Relaxed crystal structures

CaRuB (P4/nmm), relaxed in vdW-DF3-opt2:
{"group": "P4/nmm", "origin": 2, "cell": {"a": 3.993, "c": 7.81}, "sites": [["Ca", "2c", 0.25, 0.25, 0.2898], ["Ru", "2a", 0.75, 0.25, 0], ["B", "2c", 0.25, 0.25, 0.9171]]}

SrIrBe (P4/nmm), relaxed in vdW-DF3-opt2:
{"group": "P4/nmm", "origin": 2, "cell": {"a": 4.203, "c": 8.169}, "sites": [["Sr", "2c", 0.25, 0.25, 0.2838], ["Ir", "2a", 0.75, 0.25, 0], ["Be", "2c", 0.25, 0.25, 0.9068]]}

BaRuB (P4/nmm), relaxed in vdW-DF3-opt2:
{"group": "P4/nmm", "origin": 2, "cell": {"a": 4.059, "c": 9.276}, "sites": [["Ba", "2c", 0.25, 0.25, 0.2748], ["Ru", "2a", 0.75, 0.25, 0], ["B", "2c", 0.25, 0.25, 0.9346]]}

BaRuB (P4/nmm), relaxed in LDA:
{"group": "P4/nmm", "origin": 2, "cell": {"a": 4, "c": 9.23}, "sites": [["Ba", "2c", 0.25, 0.25, 0.2714], ["Ru", "2a", 0.75, 0.25, 0], ["B", "2c", 0.25, 0.25, 0.9326]]}

BaOsB (P4/nmm), relaxed in vdW-DF3-opt2:
{"group": "P4/nmm", "origin": 2, "cell": {"a": 4.052, "c": 9.44}, "sites": [["Ba", "2c", 0.25, 0.25, 0.2797], ["Os", "2a", 0.75, 0.25, 0], ["B", "2c", 0.25, 0.25, 0.9324]]}

BaOsSi (P4/nmm), relaxed in vdW-DF3-opt2:
{"group": "P4/nmm", "origin": 2, "cell": {"a": 4.287, "c": 8.239}, "sites": [["Ba", "2c", 0.25, 0.25, 0.3095], ["Os", "2a", 0.75, 0.25, 0], ["Si", "2c", 0.25, 0.25, 0.8645]]}

BaOsB (Pmmn), relaxed in vdW-DF3-opt2:
{"group": "Pmmn", "origin": 2, "cell": {"a": 4.074, "b": 3.984, "c": 9.465}, "sites": [["Ba", "2a", 0.25, 0.25, 0.2811], ["Os", "2b", 0.25, 0.75, 0.0107], ["B", "2a", 0.25, 0.25, 0.9291]]}

CaRhBe (P4/nmm), relaxed in vdW-DF3-opt2:
{"group": "P4/nmm", "origin": 2, "cell": {"a": 4.211, "c": 6.196}, "sites": [["Ca", "2c", 0.25, 0.25, 0.324], ["Rh", "2a", 0.75, 0.25, 0], ["Be", "2c", 0.25, 0.25, 0.8634]]}

SrRhBe (P4/nmm), relaxed in vdW-DF3-opt2:
{"group": "P4/nmm", "origin": 2, "cell": {"a": 4.195, "c": 8.095}, "sites": [["Sr", "2c", 0.25, 0.25, 0.2853], ["Rh", "2a", 0.75, 0.25, 0], ["Be", "2c", 0.25, 0.25, 0.9059]]}

SrRuB (P4/nmm), relaxed in vdW-DF3-opt2:
{"group": "P4/nmm", "origin": 2, "cell": {"a": 4.037, "c": 8.572}, "sites": [["Sr", "2c", 0.25, 0.25, 0.2842], ["Ru", "2a", 0.75, 0.25, 0], ["B", "2c", 0.25, 0.25, 0.9298]]}
